Relaxed surfaces of ScGa3N4 (Pmn21)

Miller indices refer to the conventional cell with roughly a = 6.6 Å, b = 5.7 Å, c = 5.2 Å. A slab's termination, or an adsorbate's site, needn't be the most stable one. Unless it was free, the lattice is the bulk crystal's, which may come from another functional.

A (010) slab (12 Ga, 16 N and 4 Sc atoms), relaxed in r2SCAN:
32
Lattice="5.2141 0 0 0 6.5427 0 0 0 24.4234" pbc="T T F"
Sc 5.201 0 7.406
N 3.232 0 7.518
N 3.261 3.271 7.657
Ga 5.063 3.271 7.935
Ga 2.635 1.61 8.392
Ga 2.635 4.932 8.392
N 0.658 1.653 8.459
N 0.658 4.889 8.459
N 3.25 1.554 10.289
Ga 5.189 1.603 10.335
Ga 5.189 4.939 10.335
N 3.25 4.989 10.289
N 0.65 0 11.171
Ga 2.602 0 11.221
Sc 2.634 3.271 11.248
N 0.506 3.271 11.27
Sc 0.027 0 13.175
N 3.113 0 13.153
Ga 5.209 3.271 13.202
N 3.257 3.271 13.252
N 0.643 1.717 14.134
Ga 2.582 1.668 14.088
N 0.643 4.825 14.134
Ga 2.582 4.875 14.088
N 3.265 1.618 15.965
Ga 0.028 1.661 16.031
Ga 0.028 4.882 16.031
N 3.265 4.925 15.965
Ga 2.456 0 16.488
N 0.654 0 16.767
N 0.625 3.271 16.905
Sc 2.594 3.271 17.017

A (010) slab (12 Ga, 16 N and 4 Sc atoms), relaxed in r2SCAN:
32
Lattice="5.2141 0 0 0 6.5427 0 0 0 24.4386" pbc="T T F"
N 3.279 1.58 7.5
N 3.279 4.963 7.5
Ga 5.065 1.615 7.76
Ga 5.065 4.928 7.76
N 0.693 0 8.305
Ga 2.639 0 8.288
Sc 2.642 3.271 8.368
N 0.529 3.271 8.455
N 3.138 0 10.295
Sc 0.044 0 10.366
N 3.261 3.271 10.44
Ga 5.193 3.271 10.434
Ga 2.622 1.63 11.263
N 0.665 1.712 11.326
N 0.665 4.831 11.326
Ga 2.622 4.912 11.263
N 3.272 1.559 13.113
N 3.272 4.983 13.113
Ga 0.015 1.641 13.175
Ga 0.015 4.902 13.175
N 0.654 0 13.999
Ga 2.586 0 14.004
N 0.53 3.271 14.143
Sc 2.651 3.271 14.073
N 3.136 0 15.983
Sc 0.035 0 16.07
N 3.3 3.271 16.134
Ga 0.032 3.271 16.151
Ga 2.458 1.656 16.679
Ga 2.458 4.886 16.679
N 0.672 1.692 16.938
N 0.672 4.851 16.938

A (100) slab (12 Ga, 16 N and 4 Sc atoms), relaxed in r2SCAN with the first 16 atoms held:
32
Lattice="5.2141 0 0 0 5.6684 0 0 0 26.4246" pbc="T T F"
Sc 0.033 0.929 10.721
N 3.119 0.907 10.721
N 0.643 4.603 10.721
Ga 2.595 4.667 10.721
N 3.255 3.733 12.282
N 0.647 1.935 12.432
Ga 2.597 1.909 12.353
Ga 5.204 3.76 12.361
Ga 5.202 1.001 13.993
N 3.251 1.065 13.993
Sc 2.64 4.739 13.993
N 0.512 4.762 13.993
N 0.647 1.935 15.553
Ga 2.597 1.909 15.632
Ga 5.204 3.76 15.625
N 3.255 3.733 15.703
Sc 2.635 4.704 7.374
N 3.254 0.944 7.518
N 0.622 4.753 7.503
Ga 5.088 0.772 7.718
N 0.657 1.945 8.974
Ga 2.605 1.892 9.055
N 3.245 3.74 9.118
Ga 5.21 3.761 9.054
Sc 0.042 0.904 17.316
N 3.131 0.907 17.268
N 0.673 4.604 17.261
Ga 2.615 4.687 17.311
Ga 2.486 2.097 18.66
Ga 5.106 3.565 18.668
N 3.293 3.758 18.848
N 0.685 1.929 18.961

A (110) slab (18 Ga, 24 N and 6 Sc atoms), relaxed in r2SCAN:
48
Lattice="5.2141 0 0 0 8.6566 0 0 0 27.015" pbc="T T F"
Sc 2.635 1.848 7.331
N 0.632 1.842 7.491
N 3.265 0.056 7.854
Ga 5.096 0.229 8.038
N 0.663 4.898 8.579
Ga 0.024 3.131 8.821
Ga 2.468 4.824 8.845
N 3.268 3.108 8.892
N 0.647 7.933 9.489
Ga 2.588 7.997 9.47
Ga 5.205 6.137 9.847
N 3.261 6.206 9.844
N 0.643 2.529 10.618
Ga 2.594 2.418 10.651
N 3.121 0.549 10.986
Sc 0.037 0.59 11.034
N 0.514 5.6 11.748
Sc 2.644 5.598 11.77
N 3.251 3.625 12.045
Ga 5.211 3.702 12.018
Ga 2.604 0.006 12.811
N 0.658 8.615 12.902
Ga 5.209 6.825 13.218
N 3.257 6.88 13.277
N 0.65 3.016 13.738
Ga 2.602 3.071 13.797
N 3.265 1.281 14.113
Ga 5.211 1.234 14.204
Ga 2.604 6.194 14.997
N 0.643 6.271 14.97
Sc 0.037 4.298 15.245
N 3.121 4.296 15.267
Sc 2.644 0.649 15.981
N 0.514 0.69 16.029
N 3.25 7.367 16.397
Ga 5.201 7.478 16.364
N 0.654 3.69 17.171
Ga 2.598 3.759 17.168
Ga 5.195 1.899 17.545
N 3.254 1.963 17.526
N 0.661 6.788 18.123
Ga 5.075 5.072 18.17
Ga 2.631 6.765 18.194
N 3.27 4.998 18.436
Ga 2.489 1.01 18.976
N 0.658 1.183 19.161
N 3.239 8.054 19.524
Sc 0.028 8.048 19.684

A (120) slab (24 Ga, 32 N and 8 Sc atoms), relaxed in r2SCAN:
64
Lattice="5.2141 0 0 0 14.2603 0 0 0 24.7654" pbc="T T F"
N 3.28 1.093 7.53
N 0.675 2.94 7.656
Ga 5.09 1.279 7.758
Ga 2.489 2.746 7.843
N 3.265 6.952 8.145
Sc 2.66 8.836 8.228
Ga 5.101 7.056 8.337
N 0.614 8.797 8.345
Sc 0.021 12.258 8.628
N 3.221 12.291 8.713
Ga 2.63 14.131 8.887
N 0.648 14.218 8.908
Ga 5.2 3.828 9.209
N 3.253 3.866 9.192
N 0.648 5.652 9.382
Ga 2.598 5.694 9.403
Ga 0.003 9.45 10.09
N 3.251 9.455 10.12
N 0.644 11.271 10.305
Ga 2.619 11.304 10.259
N 3.24 0.664 10.628
Ga 5.198 0.727 10.64
Sc 2.647 2.649 10.843
N 0.507 2.655 10.832
N 3.115 6.342 11.247
Sc 0.029 6.376 11.288
Ga 2.599 8.246 11.509
N 0.644 8.351 11.548
N 3.251 12.085 11.928
Ga 5.199 12.028 11.968
N 0.644 13.868 12.082
Ga 2.603 13.896 12.146
Ga 5.21 3.366 12.619
N 3.251 3.394 12.683
N 0.644 5.177 12.837
Ga 2.592 5.235 12.797
N 3.251 8.912 13.218
Ga 5.206 9.016 13.257
N 0.508 10.92 13.518
Sc 2.636 10.886 13.477
N 3.114 0.347 13.933
Sc 0.04 0.353 13.923
N 0.633 2.337 14.137
Ga 2.591 2.274 14.125
Ga 0.012 5.958 14.506
N 3.251 5.991 14.46
N 0.644 7.807 14.646
Ga 2.61 7.812 14.676
N 3.256 11.611 15.384
Ga 5.205 11.568 15.362
N 0.646 13.396 15.573
Ga 2.593 13.435 15.556
N 3.255 3.044 15.857
Ga 0.023 3.131 15.879
N 0.614 4.971 16.053
Sc 2.628 5.004 16.137
N 3.221 8.466 16.42
Ga 2.494 10.206 16.428
Sc 0.053 8.426 16.537
N 0.658 10.31 16.62
Ga 5.096 0.255 16.922
Ga 2.483 1.722 17.007
N 3.282 0.062 17.11
N 0.673 1.909 17.235

A (100) slab (24 Ga, 32 N and 8 Sc atoms), relaxed in r2SCAN:
64
Lattice="5.2141 0 0 0 11.3368 0 0 0 28.1353" pbc="T T F"
N 0.672 7.658 7.459
N 3.29 9.477 7.606
Ga 2.464 7.835 7.782
Ga 5.101 9.286 7.818
Sc 0.026 6.483 9.014
Sc 0.025 1.089 9.099
N 3.119 6.565 9.112
Ga 2.639 10.472 9.125
N 0.649 4.534 9.189
N 0.661 10.43 9.155
N 3.272 0.926 9.285
Ga 2.448 4.802 9.416
N 3.277 3.746 10.732
N 3.251 9.405 10.702
Ga 2.623 1.894 10.794
Ga 0.014 3.755 10.817
N 0.627 7.594 10.773
Ga 2.58 7.607 10.801
Ga 5.204 9.455 10.782
N 0.658 1.917 10.871
Ga 5.204 1.003 12.437
N 3.249 6.716 12.399
Ga 5.209 6.667 12.361
N 0.52 10.434 12.41
Sc 2.651 10.433 12.409
N 3.257 1.095 12.476
Sc 2.651 4.723 12.496
N 0.521 4.752 12.466
N 0.654 7.601 13.928
N 0.65 1.93 14.015
Ga 2.603 7.585 14.037
Ga 5.208 9.428 14.027
Ga 2.601 1.909 14.108
Ga 5.21 3.752 14.098
N 3.257 9.407 14.12
N 3.261 3.736 14.208
Sc 0.044 6.614 15.639
Sc 0.044 0.903 15.726
N 3.127 0.903 15.725
N 0.642 4.621 15.736
N 3.128 6.585 15.669
N 0.65 10.242 15.66
Ga 2.597 10.334 15.698
Ga 2.602 4.67 15.774
Ga 5.187 3.73 17.334
Ga 2.621 7.582 17.319
Ga 0.016 9.443 17.341
N 3.265 9.42 17.265
N 0.644 1.932 17.433
Ga 2.597 1.882 17.354
N 3.234 3.743 17.362
N 0.669 7.591 17.403
Ga 5.055 6.535 18.719
N 3.256 6.803 18.947
N 0.665 10.41 18.85
Ga 0.032 0.865 19.01
N 3.268 0.906 18.981
N 0.512 4.772 19.023
Sc 2.632 10.248 19.036
Sc 2.633 4.853 19.122
Ga 2.494 2.051 20.317
Ga 5.071 3.502 20.354
N 0.683 1.86 20.53
N 3.279 3.679 20.677
